Relaxed structures: I41/amd Sn(110) on P6/mmm TaB2(10-11)

4 cells of Sn(110) on 4 of TaB2(10-11), with [1-1-3] along [01-1-1]; the film is strained by +1.0% and −1.3% in the plane and +0.3% along its normal. The learned potential PET-MAD placed the film on the substrate, for up to three pairs of terminations. DFT then relaxed up to 6 Å on each side of the interface, with the rest of the substrate held and the rest of the film rigid, and the same atoms of each slab alone.

The interface (B48Sn24Ta24), relaxed in r2SCAN+rVV10:
96
Lattice="-4.623 4.2523 0 -7.7049 -4.2523 0 0 0 38.4" pbc="T T F"
B -7.703 -2.414 7.477
B -4.621 -2.414 7.477
B -6.162 1.838 7.477
B -3.08 1.838 7.477
B -9.245 -1.761 7.752
B -6.163 -1.761 7.752
B -7.704 2.491 7.752
B -4.622 2.491 7.752
Ta -10.786 0.058 7.883
Ta -7.704 0.058 7.883
Ta -4.622 0.058 7.883
Ta -1.54 0.058 7.883
B -9.245 -0.666 9.518
B -6.163 -0.666 9.518
B -3.081 -0.666 9.518
B -4.622 3.587 9.518
Ta -7.703 -2.481 9.874
Ta -4.622 -2.481 9.874
Ta -6.162 1.771 9.874
Ta -3.081 1.771 9.874
B -10.787 -0.075 10.197
B -7.705 -0.075 10.197
B -4.623 -0.075 10.197
B -1.541 -0.075 10.197
B -6.164 -3.18 11.589
B -7.705 1.072 11.589
B -4.623 1.072 11.589
B -1.541 1.072 11.589
Ta -9.246 -0.771 11.931
Ta -6.164 -0.771 11.931
Ta -3.082 -0.771 11.931
Ta -4.623 3.481 11.931
B -7.705 -2.62 12.28
B -9.246 1.632 12.28
B -6.164 1.632 12.28
B -3.082 1.632 12.28
B -7.705 -1.504 13.665
B -4.623 -1.504 13.665
B -6.164 2.749 13.665
B -3.082 2.749 13.665
Ta -6.17 -3.349 13.993
Ta -7.708 0.907 14.004
Ta -4.627 0.904 13.997
Ta -1.544 0.913 14.005
B -9.242 -0.936 14.367
B -6.163 -0.939 14.367
B -3.083 -0.936 14.366
B -4.621 3.317 14.363
B -9.247 0.213 15.748
B -7.708 -4.032 15.755
B -6.167 0.206 15.76
B -3.077 0.206 15.754
Ta -7.709 -1.644 16.076
Ta -4.629 -1.643 16.081
Ta -6.159 2.611 16.059
Ta -3.087 2.618 16.073
B -4.618 0.77 16.427
B -10.796 0.79 16.451
B -7.705 0.781 16.456
B -1.539 0.785 16.457
B -4.623 1.92 17.832
B -6.164 -2.352 18.004
B -9.253 -2.345 18.01
B -7.701 1.917 17.958
Ta -7.714 -4.174 18.129
Ta -9.241 0.086 18.072
Ta -6.164 0.102 18.101
Ta -3.09 0.088 18.095
B -7.706 -1.768 18.541
B -4.627 -1.778 18.515
B -6.161 2.495 18.482
B -3.09 2.499 18.491
Sn -4.563 2.041 20.433
Sn -7.994 -0.192 20.612
Sn -4.171 -0.959 20.711
Sn -7.841 -3.148 20.846
Sn -10.253 0.667 22.736
Sn -2.291 1.85 22.733
Sn -6.508 2.874 22.757
Sn -6.145 -0.271 22.902
Sn -4.448 3.71 24.747
Sn -7.949 -1.73 24.775
Sn -4.023 0.524 24.797
Sn -8.331 1.628 24.788
Sn -5.793 -2.075 26.88
Sn -10.03 -1.012 26.88
Sn -1.94 0.051 26.88
Sn -6.178 1.114 26.88
Sn -7.71 -3.152 29.002
Sn -3.858 -1.026 29.002
Sn -8.095 0.037 29.002
Sn -4.243 2.163 29.002
Sn -5.973 -0.473 31.011
Sn -10.211 0.59 31.011
Sn -2.121 1.653 31.011
Sn -6.358 2.716 31.011

The strained slab of I41/amd Sn(110) alone (Sn24), relaxed in r2SCAN+rVV10:
24
Lattice="-4.623 4.2523 0 -7.7049 -4.2523 0 0 0 24" pbc="T T F"
Sn -7.359 -2.174 6.82
Sn -3.507 -0.048 6.82
Sn -7.744 1.015 6.82
Sn -3.892 3.142 6.821
Sn -9.593 -2.376 8.75
Sn -5.74 -0.25 8.751
Sn -9.978 0.813 8.751
Sn -6.126 2.939 8.751
Sn -7.775 -0.938 10.901
Sn -12.013 0.126 10.902
Sn -3.922 1.189 10.902
Sn -8.16 2.252 10.902
Sn -5.72 -1.827 13.005
Sn -9.958 -0.764 13.005
Sn -1.868 0.299 13.005
Sn -6.105 1.362 13.005
Sn -7.638 -2.905 15.127
Sn -3.785 -0.778 15.127
Sn -8.023 0.285 15.127
Sn -4.17 2.411 15.127
Sn -9.753 -2.352 17.136
Sn -5.901 -0.226 17.136
Sn -10.138 0.837 17.136
Sn -6.286 2.963 17.136
